Relaxed surfaces of CsTa26Nb4S4 (P4/mmm)

Miller indices refer to the conventional cell with roughly a = 4.7 Å, c = 30.6 Å. A slab's termination, or an adsorbate's site, needn't be the most stable one. Unless it was free, the lattice is the bulk crystal's, which may come from another functional.

A (001) slab (2 Cs, 8 Nb, 8 S and 52 Ta atoms), relaxed in r2SCAN:
70
Lattice="6.6317 0 0 0 6.6317 0 0 0 47.0424" pbc="T T F"
Cs 0 0 8.387
S 1.654 1.654 10.955
S 4.978 1.654 10.955
S 1.654 4.978 10.955
S 4.978 4.978 10.955
Nb 0 0 12.045
Nb 3.316 0 11.975
Nb 0 3.316 11.975
Nb 3.316 3.316 11.955
Ta 1.662 1.662 13.676
Ta 4.969 1.662 13.676
Ta 1.662 4.969 13.676
Ta 4.969 4.969 13.676
Ta 0 0 15.283
Ta 3.316 0 15.279
Ta 0 3.316 15.279
Ta 3.316 3.316 15.271
Ta 1.658 1.658 16.946
Ta 4.974 1.658 16.946
Ta 1.658 4.974 16.946
Ta 4.974 4.974 16.946
Ta 0 0 18.584
Ta 3.316 0 18.588
Ta 0 3.316 18.588
Ta 3.316 3.316 18.587
Ta 1.658 1.658 20.22
Ta 4.974 1.658 20.22
Ta 1.658 4.974 20.22
Ta 4.974 4.974 20.22
Ta 0 0 21.875
Ta 3.316 0 21.876
Ta 0 3.316 21.876
Ta 3.316 3.316 21.875
Ta 1.658 1.658 23.521
Ta 4.974 1.658 23.521
Ta 1.658 4.974 23.521
Ta 4.974 4.974 23.521
Ta 0 0 25.167
Ta 3.316 0 25.166
Ta 0 3.316 25.166
Ta 3.316 3.316 25.167
Ta 1.658 1.658 26.822
Ta 4.974 1.658 26.822
Ta 1.658 4.974 26.822
Ta 4.974 4.974 26.822
Ta 0 0 28.455
Ta 3.316 0 28.455
Ta 0 3.316 28.455
Ta 3.316 3.316 28.459
Ta 1.658 1.658 30.096
Ta 4.973 1.658 30.096
Ta 1.658 4.973 30.096
Ta 4.973 4.973 30.096
Ta 0 0 31.771
Ta 3.316 0 31.764
Ta 0 3.316 31.764
Ta 3.316 3.316 31.759
Ta 1.654 1.654 33.367
Ta 4.978 1.654 33.367
Ta 1.654 4.978 33.367
Ta 4.978 4.978 33.367
Nb 3.316 3.316 34.998
Nb 0 0 35.087
Nb 3.316 0 35.067
Nb 0 3.316 35.067
S 1.662 1.662 36.088
S 4.97 1.662 36.088
S 1.662 4.97 36.088
S 4.97 4.97 36.088
Cs 3.316 3.316 38.655

A (100) slab (3 Cs, 12 Nb, 12 S and 78 Ta atoms), relaxed in r2SCAN with the first 35 atoms held:
105
Lattice="4.6894 0 0 0 30.6624 0 0 0 28.1034" pbc="T T F"
Ta 2.345 0 12.879
Ta 0 1.65 12.879
Ta 2.345 3.306 12.879
Ta 0 4.941 12.879
Ta 2.345 6.581 12.879
Ta 0 8.248 12.879
Ta 2.345 9.851 12.879
Nb 0 11.514 12.879
S 2.345 12.577 12.879
Cs 0 15.331 12.879
S 2.345 18.086 12.879
Nb 0 19.148 12.879
Ta 2.345 20.812 12.879
Ta 0 22.415 12.879
Ta 2.345 24.082 12.879
Ta 0 25.721 12.879
Ta 2.345 27.356 12.879
Ta 0 29.012 12.879
Ta 0 0 15.224
Ta 2.345 1.649 15.224
Ta 0 3.306 15.224
Ta 2.345 4.939 15.224
Ta 0 6.581 15.224
Ta 2.345 8.246 15.224
Ta 0 9.851 15.224
Nb 2.345 11.549 15.224
S 0 12.577 15.224
S 0 18.086 15.224
Nb 2.345 19.113 15.224
Ta 0 20.812 15.224
Ta 2.345 22.416 15.224
Ta 0 24.082 15.224
Ta 2.345 25.723 15.224
Ta 0 27.356 15.224
Ta 2.345 29.014 15.224
S 2.345 12.118 7.863
S 2.345 18.545 7.863
Cs 0 15.331 8.034
Ta 2.345 9.608 8.2
Ta 2.345 21.055 8.2
Ta 2.345 0 8.301
Ta 0 1.615 8.309
Ta 2.345 3.275 8.315
Ta 0 4.891 8.305
Ta 2.345 6.48 8.308
Ta 0 8.146 8.313
Nb 0 11.252 8.332
Nb 0 19.411 8.332
Ta 0 22.516 8.313
Ta 2.345 24.182 8.308
Ta 0 25.771 8.305
Ta 2.345 27.388 8.315
Ta 0 29.048 8.309
Ta 0 9.799 10.544
Nb 2.345 11.536 10.495
S 0 12.564 10.497
S 0 18.099 10.497
Nb 2.345 19.127 10.495
Ta 0 20.863 10.544
Ta 0 0 10.561
Ta 2.345 1.638 10.555
Ta 0 3.276 10.553
Ta 2.345 4.905 10.571
Ta 0 6.547 10.561
Ta 2.345 8.177 10.572
Ta 2.345 22.485 10.572
Ta 0 24.115 10.561
Ta 2.345 25.758 10.571
Ta 0 27.387 10.553
Ta 2.345 29.024 10.555
Ta 2.345 0 17.543
Ta 0 1.636 17.547
Ta 2.345 3.271 17.548
Ta 0 4.898 17.53
Ta 2.345 6.533 17.538
Ta 0 8.161 17.524
Ta 0 22.502 17.524
Ta 2.345 24.13 17.538
Ta 0 25.765 17.53
Ta 2.345 27.391 17.548
Ta 0 29.027 17.547
Ta 2.345 9.778 17.562
Nb 0 11.484 17.585
S 2.345 12.533 17.623
S 2.345 18.13 17.623
Nb 0 19.179 17.585
Ta 2.345 20.884 17.562
Cs 0 15.331 18.808
Ta 0 0 19.804
Ta 2.345 1.609 19.797
Ta 0 3.266 19.792
Ta 2.345 4.871 19.804
Ta 0 6.452 19.802
Ta 2.345 8.105 19.8
Nb 2.345 11.221 19.779
Nb 2.345 19.441 19.779
Ta 2.345 22.557 19.8
Ta 0 24.21 19.802
Ta 2.345 25.791 19.804
Ta 0 27.396 19.792
Ta 2.345 29.053 19.797
Ta 0 9.55 19.914
Ta 0 21.112 19.914
S 0 12.026 20.241
S 0 18.636 20.241

A (210) slab (5 Cs, 20 Nb, 20 S and 130 Ta atoms), relaxed in r2SCAN with the first 70 atoms held:
175
Lattice="10.4857 0 0 0 30.6624 0 0 0 25.8171" pbc="T T F"
Ta 4.194 0 11.336
Ta 9.437 1.649 11.336
Ta 4.194 3.306 11.336
Ta 9.437 4.939 11.336
Ta 4.194 6.581 11.336
Ta 9.437 8.246 11.336
Ta 4.194 9.851 11.336
Nb 9.437 11.549 11.336
S 4.194 12.577 11.336
S 4.194 18.086 11.336
Nb 9.437 19.113 11.336
Ta 4.194 20.812 11.336
Ta 9.437 22.416 11.336
Ta 4.194 24.082 11.336
Ta 9.437 25.723 11.336
Ta 4.194 27.356 11.336
Ta 9.437 29.014 11.336
Ta 7.34 0 12.384
Ta 2.097 1.65 12.384
Ta 7.34 3.306 12.384
Ta 2.097 4.941 12.384
Ta 7.34 6.581 12.384
Ta 2.097 8.248 12.384
Ta 7.34 9.851 12.384
Nb 2.097 11.514 12.384
S 7.34 12.577 12.384
Cs 2.097 15.331 12.384
S 7.34 18.086 12.384
Nb 2.097 19.148 12.384
Ta 7.34 20.812 12.384
Ta 2.097 22.415 12.384
Ta 7.34 24.082 12.384
Ta 2.097 25.721 12.384
Ta 7.34 27.356 12.384
Ta 2.097 29.012 12.384
Ta 0 0 13.433
Ta 5.243 1.649 13.433
Ta 0 3.306 13.433
Ta 5.243 4.939 13.433
Ta 0 6.581 13.433
Ta 5.243 8.246 13.433
Ta 0 9.851 13.433
Nb 5.243 11.549 13.433
S 0 12.577 13.433
S 0 18.086 13.433
Nb 5.243 19.113 13.433
Ta 0 20.812 13.433
Ta 5.243 22.416 13.433
Ta 0 24.082 13.433
Ta 5.243 25.723 13.433
Ta 0 27.356 13.433
Ta 5.243 29.014 13.433
Ta 3.146 0 14.481
Ta 8.389 1.65 14.481
Ta 3.146 3.306 14.481
Ta 8.389 4.941 14.481
Ta 3.146 6.581 14.481
Ta 8.389 8.248 14.481
Ta 3.146 9.851 14.481
Nb 8.389 11.514 14.481
S 3.146 12.577 14.481
Cs 8.389 15.331 14.481
S 3.146 18.086 14.481
Nb 8.389 19.148 14.481
Ta 3.146 20.812 14.481
Ta 8.389 22.415 14.481
Ta 3.146 24.082 14.481
Ta 8.389 25.721 14.481
Ta 3.146 27.356 14.481
Ta 8.389 29.012 14.481
S 5.067 11.976 7.979
S 5.067 18.686 7.979
Ta 0.115 8.111 8.338
Nb 0.105 10.947 8.348
Nb 0.105 19.716 8.348
Ta 0.115 22.551 8.338
Ta 5.301 0 8.444
Ta 0.077 1.633 8.45
Ta 5.313 3.272 8.44
Ta 0.079 4.924 8.443
Ta 5.376 6.524 8.413
Ta 5.498 9.605 8.35
Ta 5.498 21.057 8.35
Ta 5.376 24.139 8.413
Ta 0.079 25.739 8.443
Ta 5.313 27.39 8.44
Ta 0.077 29.029 8.45
Cs 10.16 15.331 8.533
Cs 5.486 15.331 8.984
S 8.447 12.234 9.072
S 8.447 18.428 9.072
Ta 8.446 0 9.238
Ta 3.205 1.647 9.243
Ta 8.455 3.276 9.241
Ta 3.221 4.957 9.238
Ta 8.414 6.518 9.209
Ta 3.228 8.207 9.204
Ta 8.382 9.607 9.205
Ta 8.382 21.055 9.205
Ta 3.228 22.456 9.204
Ta 8.414 24.144 9.209
Ta 3.221 25.705 9.238
Ta 8.455 27.386 9.241
Ta 3.205 29.015 9.243
Nb 3.114 11.26 9.307
Nb 3.114 19.403 9.307
Nb 6.322 11.482 10.216
S 1.075 12.44 10.201
S 1.075 18.223 10.201
Nb 6.322 19.18 10.216
Ta 1.042 0 10.319
Ta 6.278 1.643 10.315
Ta 1.044 3.296 10.31
Ta 6.285 4.907 10.323
Ta 1.048 6.573 10.318
Ta 1.048 24.089 10.318
Ta 6.285 25.755 10.323
Ta 1.044 27.366 10.31
Ta 6.278 29.02 10.315
Ta 6.305 8.156 10.387
Ta 1.047 9.721 10.352
Ta 1.047 20.941 10.352
Ta 6.305 22.507 10.387
Ta 1.037 8.152 15.43
Ta 1.037 22.51 15.43
Ta 6.299 0 15.498
Ta 1.062 1.643 15.502
Ta 6.295 3.295 15.507
Ta 1.054 4.906 15.493
Ta 6.29 6.567 15.497
Ta 6.295 9.713 15.466
Ta 6.295 20.95 15.466
Ta 6.29 24.095 15.497
Ta 1.054 25.756 15.493
Ta 6.295 27.367 15.507
Ta 1.062 29.02 15.502
Nb 1.031 11.487 15.604
S 6.265 12.418 15.621
S 6.265 18.245 15.621
Nb 1.031 19.175 15.604
Nb 4.234 11.233 16.509
Nb 4.234 19.429 16.509
Ta 9.379 0 16.578
Ta 4.133 1.647 16.574
Ta 9.37 3.276 16.576
Ta 4.118 4.958 16.579
Ta 9.41 6.516 16.613
Ta 4.113 8.203 16.615
Ta 9.443 9.582 16.623
Ta 9.443 21.08 16.623
Ta 4.113 22.459 16.615
Ta 9.41 24.146 16.613
Ta 4.118 25.705 16.579
Ta 9.37 27.386 16.576
Ta 4.133 29.016 16.574
S 9.382 12.189 16.723
S 9.382 18.474 16.723
Cs 3.251 15.331 17.232
Ta 2.037 0 17.373
Ta 7.263 1.633 17.368
Ta 2.025 3.272 17.378
Ta 7.257 4.919 17.377
Ta 1.958 6.521 17.406
Ta 1.958 24.142 17.406
Ta 7.257 25.743 17.377
Ta 2.025 27.391 17.378
Ta 7.263 29.029 17.368
Ta 7.208 8.09 17.492
Ta 1.835 9.596 17.474
Nb 7.248 10.94 17.468
Nb 7.248 19.722 17.468
Ta 1.835 21.067 17.474
Ta 7.208 22.572 17.492
S 2.29 11.96 17.841
S 2.29 18.702 17.841

A (101) slab (3 Cs, 12 Nb, 12 S and 78 Ta atoms), relaxed in r2SCAN with the first 54 atoms held:
105
Lattice="4.6894 0 0 0 31.0189 0 0 0 31.7713" pbc="T T F"
Ta 2.345 29.601 12.409
Ta 0 0.213 12.658
S 0 16.814 12.825
Ta 2.345 1.85 12.909
Nb 2.345 17.83 12.981
Ta 0 3.466 13.156
Ta 0 19.509 13.238
Ta 2.345 5.087 13.404
Ta 2.345 21.095 13.48
Ta 0 6.735 13.656
Ta 0 22.742 13.732
Ta 2.345 8.319 13.898
Ta 2.345 24.364 13.98
Nb 0 9.964 14.15
Ta 0 25.978 14.227
S 2.345 11.014 14.31
Ta 2.345 27.617 14.478
Cs 0 13.737 14.727
Ta 0 29.247 14.727
Ta 2.345 30.876 14.976
S 2.345 16.46 15.143
Ta 0 1.496 15.227
Nb 0 17.51 15.304
Ta 2.345 3.11 15.473
Ta 2.345 19.155 15.555
Ta 0 4.733 15.722
Ta 0 20.739 15.798
Ta 2.345 6.379 15.973
Ta 2.345 22.387 16.05
Ta 0 7.965 16.216
Ta 0 24.008 16.298
Nb 2.345 9.644 16.473
Ta 2.345 25.624 16.545
S 0 10.66 16.628
Ta 0 27.261 16.795
Ta 2.345 28.892 17.044
Ta 0 30.523 17.294
Ta 2.345 1.141 17.544
S 0 16.105 17.461
Nb 2.345 17.121 17.616
Ta 0 2.757 17.791
Ta 0 18.8 17.873
Ta 2.345 4.378 18.039
Ta 2.345 20.386 18.116
Ta 0 6.026 18.291
Ta 0 22.033 18.367
Ta 2.345 7.611 18.534
Ta 2.345 23.655 18.616
Nb 0 9.255 18.785
S 2.345 10.305 18.946
Ta 0 25.27 18.862
Ta 2.345 26.908 19.113
Cs 0 13.028 19.362
Ta 0 28.538 19.362
S 0 18.11 7.974
Nb 2.345 18.836 8.532
Ta 0 20.516 8.644
Ta 2.345 21.926 8.975
Ta 0 23.561 9.223
Ta 2.345 25.122 9.462
Ta 0 26.71 9.715
Ta 2.345 28.349 9.954
Cs 0 14.423 10.052
Ta 0 29.947 10.197
Ta 2.345 0.539 10.451
S 2.345 17.194 10.467
Ta 0 2.184 10.704
Nb 0 18.265 10.653
Ta 2.345 3.793 10.936
Ta 2.345 19.936 10.937
Ta 0 5.385 11.175
Ta 0 21.527 11.218
Ta 2.345 7.03 11.434
Ta 0 8.507 11.538
Ta 2.345 23.137 11.451
S 0 11.034 11.633
Ta 0 24.753 11.707
Ta 2.345 26.366 11.932
Nb 2.345 10.137 11.95
Ta 0 27.984 12.177
Ta 2.345 30.151 19.593
Ta 0 0.748 19.838
Nb 0 17.022 19.825
Ta 2.345 2.36 20.062
S 2.345 16.109 20.133
Ta 2.345 18.63 20.236
Ta 0 3.968 20.318
Ta 0 20.096 20.336
Ta 2.345 5.578 20.547
Ta 2.345 21.741 20.595
Ta 0 7.169 20.849
Ta 0 23.327 20.833
Nb 2.345 8.866 21.125
Ta 2.345 24.938 21.067
S 0 9.843 21.292
Ta 0 26.582 21.322
Ta 2.345 28.186 21.578
Ta 0 29.783 21.818
Ta 2.345 0.401 22.055
Ta 0 1.983 22.307
Ta 2.345 3.543 22.547
Ta 0 5.167 22.801
Ta 2.345 6.569 23.127
Nb 0 8.27 23.259
S 2.345 8.931 23.841

A (101) slab (5 Cs, 20 Nb, 20 S and 130 Ta atoms), relaxed in r2SCAN with the first 54 atoms held:
175
Lattice="4.6894 0 0 0 31.0189 0 0 0 41.0422" pbc="T T F"
Ta 2.345 28.892 17.044
Ta 0 30.523 17.294
Ta 2.345 1.141 17.544
S 0 16.105 17.461
Nb 2.345 17.121 17.616
Ta 0 2.757 17.791
Ta 0 18.8 17.873
Ta 2.345 4.378 18.039
Ta 2.345 20.386 18.116
Ta 0 6.026 18.291
Ta 0 22.033 18.367
Ta 2.345 7.611 18.534
Ta 2.345 23.655 18.616
Nb 0 9.255 18.785
S 2.345 10.305 18.946
Ta 0 25.27 18.862
Ta 2.345 26.908 19.113
Cs 0 13.028 19.362
Ta 0 28.538 19.362
Ta 2.345 30.167 19.611
S 2.345 15.751 19.779
Ta 0 0.787 19.862
Nb 0 16.801 19.939
Ta 2.345 2.401 20.109
Ta 2.345 18.446 20.191
Ta 0 4.024 20.357
Ta 0 20.03 20.433
Ta 2.345 5.67 20.609
Ta 2.345 21.678 20.685
Ta 0 7.256 20.851
Ta 0 23.299 20.933
Nb 2.345 8.935 21.108
Ta 2.345 24.915 21.18
S 0 9.951 21.264
Ta 0 26.552 21.431
Ta 2.345 28.183 21.68
Ta 0 29.814 21.929
S 0 15.397 22.096
Ta 2.345 0.432 22.18
Nb 2.345 16.412 22.252
Ta 0 2.048 22.427
Ta 0 18.091 22.509
Ta 2.345 3.669 22.675
Ta 2.345 19.677 22.751
Ta 0 5.317 22.927
Ta 0 21.324 23.003
Ta 2.345 6.902 23.169
Ta 2.345 22.946 23.251
Nb 0 8.546 23.421
Ta 0 24.561 23.498
S 2.345 9.596 23.581
Ta 2.345 26.199 23.748
Cs 0 12.319 23.998
Ta 0 27.829 23.998
S 0 18.164 7.91
Nb 2.345 18.869 8.499
Ta 0 20.548 8.646
Ta 2.345 21.947 9.003
Ta 0 23.575 9.263
Ta 2.345 25.124 9.504
Ta 0 26.697 9.752
Cs 0 14.4 10.024
Ta 2.345 28.337 9.99
Ta 0 29.932 10.22
S 2.345 17.184 10.39
Ta 2.345 0.512 10.468
Nb 0 18.265 10.584
Ta 0 2.154 10.724
Ta 2.345 19.939 10.931
Ta 2.345 3.741 10.958
Ta 0 5.307 11.193
Ta 0 21.53 11.239
Ta 2.345 6.947 11.44
Ta 0 8.414 11.532
S 0 10.943 11.541
Ta 2.345 23.137 11.499
Ta 0 24.757 11.76
Nb 2.345 10.043 11.898
Ta 2.345 26.368 11.975
Ta 0 27.982 12.207
Ta 2.345 29.596 12.448
Ta 0 0.193 12.687
S 0 16.812 12.721
Ta 2.345 1.806 12.938
Nb 2.345 17.797 12.902
Ta 0 3.411 13.206
Ta 0 19.486 13.205
Ta 2.345 5.039 13.446
Ta 2.345 21.074 13.51
Ta 0 6.651 13.681
Ta 0 22.727 13.769
Ta 2.345 8.258 13.885
Ta 2.345 24.372 14.03
Nb 0 9.949 14.061
S 2.345 11.005 14.223
Ta 0 25.998 14.279
Ta 2.345 27.629 14.517
Cs 0 13.719 14.677
Ta 0 29.243 14.764
Ta 2.345 30.86 14.998
S 2.345 16.468 15.104
Ta 0 1.471 15.248
Nb 0 17.495 15.259
Ta 2.345 3.092 15.492
Ta 2.345 19.131 15.546
Ta 0 4.731 15.737
Ta 0 20.713 15.795
Ta 2.345 6.38 15.995
Ta 2.345 22.372 16.069
Ta 0 7.976 16.192
Ta 0 24.003 16.315
Nb 2.345 9.662 16.438
S 0 10.645 16.562
Ta 2.345 25.622 16.57
Ta 0 27.265 16.818
Ta 2.345 29.456 24.222
Ta 0 0.079 24.471
S 2.345 15.059 24.481
Nb 0 16.074 24.611
Ta 2.345 1.695 24.724
Ta 2.345 17.725 24.848
Ta 0 3.328 24.973
Ta 0 19.32 25.045
Ta 2.345 4.986 25.249
Ta 2.345 20.974 25.3
Ta 0 6.571 25.5
Ta 0 22.61 25.545
Nb 2.345 8.245 25.788
Ta 2.345 24.235 25.791
S 0 9.239 25.942
Ta 0 25.864 26.042
Ta 2.345 27.477 26.277
Ta 0 29.088 26.523
S 0 14.701 26.824
Ta 2.345 30.717 26.76
Ta 0 1.327 27.009
Nb 2.345 15.721 26.976
Ta 0 17.453 27.151
Ta 2.345 2.967 27.269
Ta 2.345 19.065 27.354
Ta 0 4.623 27.535
Ta 0 20.672 27.591
Ta 2.345 6.211 27.841
Ta 2.345 22.3 27.83
Nb 0 7.865 28.127
Ta 0 23.9 28.1
S 2.345 8.887 28.316
Ta 2.345 25.509 28.354
Ta 0 27.122 28.592
Ta 2.345 28.731 28.834
Nb 0 15.719 29.145
Ta 0 30.344 29.063
Cs 0 11.772 29.162
Ta 2.345 0.933 29.277
Ta 0 2.544 29.54
S 2.345 14.794 29.507
Ta 2.345 17.32 29.506
Ta 0 18.773 29.598
Ta 2.345 4.15 29.797
Ta 2.345 20.411 29.845
Ta 0 5.74 30.125
Ta 0 21.965 30.08
Ta 2.345 23.551 30.318
Nb 2.345 7.437 30.455
S 0 8.42 30.638
Ta 0 25.189 30.574
Ta 2.345 26.782 30.825
Ta 0 28.376 31.052
Ta 2.345 30.011 31.29
Ta 0 0.558 31.537
Ta 2.345 2.103 31.777
Ta 0 3.719 32.045
Ta 2.345 5.11 32.397
Nb 0 6.803 32.562
S 2.345 7.456 33.165

A (201) slab (5 Cs, 20 Nb, 20 S and 130 Ta atoms), relaxed in r2SCAN with the first 64 atoms held:
175
Lattice="4.6894 0 0 0 61.5038 0 0 0 27.8592" pbc="T T F"
Ta 0 1.288 11.823
Ta 2.345 32.038 11.822
Ta 2.345 2.939 11.949
Ta 0 33.691 11.949
Ta 0 4.569 12.073
Ta 2.345 35.319 12.073
Ta 2.345 6.204 12.199
Ta 0 36.956 12.199
Ta 0 7.866 12.326
Ta 2.345 38.616 12.325
Ta 2.345 9.464 12.448
Ta 0 40.216 12.448
Nb 0 11.123 12.575
Nb 2.345 41.91 12.577
S 2.345 12.183 12.656
S 0 42.934 12.656
Cs 0 14.929 12.866
S 2.345 17.675 13.076
S 0 48.427 13.076
Nb 0 18.735 13.157
Nb 2.345 49.452 13.154
Ta 2.345 20.394 13.284
Ta 0 51.146 13.284
Ta 0 21.992 13.406
Ta 2.345 52.745 13.406
Ta 2.345 23.654 13.533
Ta 0 54.406 13.533
Ta 0 25.289 13.658
Ta 2.345 56.043 13.658
Ta 2.345 26.919 13.783
Ta 0 57.671 13.783
Ta 0 28.57 13.909
Ta 2.345 59.324 13.909
Ta 2.345 30.216 14.035
Ta 0 60.967 14.035
Ta 2.345 1.108 14.16
Ta 0 31.861 14.16
Ta 0 2.76 14.287
Ta 2.345 33.512 14.287
Ta 2.345 4.388 14.411
Ta 0 35.142 14.411
Ta 0 6.025 14.536
Ta 2.345 36.777 14.536
Ta 2.345 7.686 14.663
Ta 0 38.439 14.663
Ta 0 9.286 14.786
Ta 2.345 40.037 14.786
Nb 2.345 10.979 14.915
Nb 0 41.696 14.913
S 0 12.004 14.994
S 2.345 42.756 14.994
Cs 0 45.502 15.204
S 0 17.497 15.414
S 2.345 48.249 15.414
Nb 2.345 18.521 15.492
Nb 0 49.308 15.495
Ta 0 20.215 15.621
Ta 2.345 50.967 15.621
Ta 2.345 21.815 15.744
Ta 0 52.565 15.744
Ta 0 23.475 15.871
Ta 2.345 54.227 15.871
Ta 2.345 25.112 15.996
Ta 0 55.862 15.996
S 2.345 18.515 8.124
S 0 49.362 8.141
Cs 0 15.526 8.24
Nb 0 19.388 8.643
Ta 2.345 21.014 8.64
Nb 2.345 50.142 8.635
Ta 0 51.816 8.633
Ta 0 22.457 8.86
Ta 2.345 53.245 8.854
Ta 2.345 24.126 8.975
Ta 0 54.904 8.97
Ta 0 25.687 9.101
Ta 2.345 56.458 9.097
Ta 2.345 27.305 9.236
Ta 0 58.066 9.235
Ta 0 28.965 9.359
Ta 2.345 59.725 9.356
Ta 2.345 30.576 9.468
Ta 0 61.33 9.467
Ta 2.345 1.448 9.603
Ta 0 32.194 9.603
Ta 0 3.113 9.729
Ta 2.345 33.857 9.731
Ta 2.345 4.736 9.838
Ta 0 35.485 9.84
Ta 0 6.327 9.946
Ta 2.345 37.071 9.949
S 0 12.006 9.989
S 2.345 42.731 9.984
Cs 0 45.809 10.019
Ta 2.345 7.995 10.092
Ta 0 9.474 10.085
Ta 0 38.738 10.092
Ta 2.345 40.205 10.083
Nb 2.345 11.126 10.367
Nb 0 41.836 10.368
S 0 17.895 10.709
S 2.345 48.663 10.694
Nb 2.345 18.908 10.775
Nb 0 49.711 10.802
Ta 0 20.638 10.967
Ta 2.345 51.406 10.959
Ta 2.345 22.247 11.112
Ta 0 53.014 11.119
Ta 0 23.869 11.226
Ta 2.345 54.636 11.229
Ta 2.345 25.514 11.358
Ta 0 56.272 11.361
Ta 0 27.134 11.461
Ta 2.345 57.893 11.462
Ta 2.345 28.769 11.589
Ta 0 59.526 11.59
Ta 0 30.405 11.722
Ta 2.345 61.159 11.72
Ta 0 26.743 16.114
Ta 2.345 57.497 16.114
Ta 2.345 28.384 16.23
Ta 0 59.139 16.23
Ta 0 30.021 16.342
Ta 2.345 60.775 16.345
Ta 0 0.906 16.478
Ta 2.345 31.652 16.476
Ta 2.345 2.539 16.606
Ta 0 33.284 16.603
Ta 0 4.16 16.707
Ta 2.345 34.903 16.705
Ta 2.345 5.797 16.839
Ta 0 36.534 16.838
Ta 2.345 38.154 16.946
Ta 0 7.42 16.95
Ta 2.345 9.028 17.11
Ta 0 39.761 17.126
Nb 0 10.723 17.268
Nb 2.345 41.475 17.278
S 2.345 11.771 17.376
S 0 42.453 17.37
Nb 0 18.593 17.701
Nb 2.345 49.332 17.705
Ta 2.345 20.224 17.986
Ta 0 21.692 17.975
Ta 0 51.002 18
Ta 2.345 52.457 17.982
Cs 0 14.621 18.073
S 2.345 17.699 18.088
Ta 2.345 23.359 18.121
S 0 48.508 18.066
Ta 0 54.122 18.127
Ta 0 24.947 18.228
Ta 2.345 55.707 18.229
Ta 2.345 26.57 18.337
Ta 0 57.325 18.336
Ta 0 28.23 18.464
Ta 2.345 58.988 18.463
Ta 2.345 29.842 18.595
Ta 0 60.599 18.594
Ta 2.345 0.706 18.708
Ta 0 31.448 18.708
Ta 0 2.368 18.833
Ta 2.345 33.106 18.832
Ta 2.345 3.972 18.973
Ta 0 34.704 18.972
Ta 0 5.529 19.098
Ta 2.345 36.26 19.098
Ta 2.345 7.19 19.213
Ta 0 37.909 19.222
Ta 0 8.619 19.436
Nb 2.345 10.294 19.433
Ta 2.345 39.324 19.443
Nb 0 41.028 19.452
S 0 11.073 19.929
S 2.345 41.736 19.973
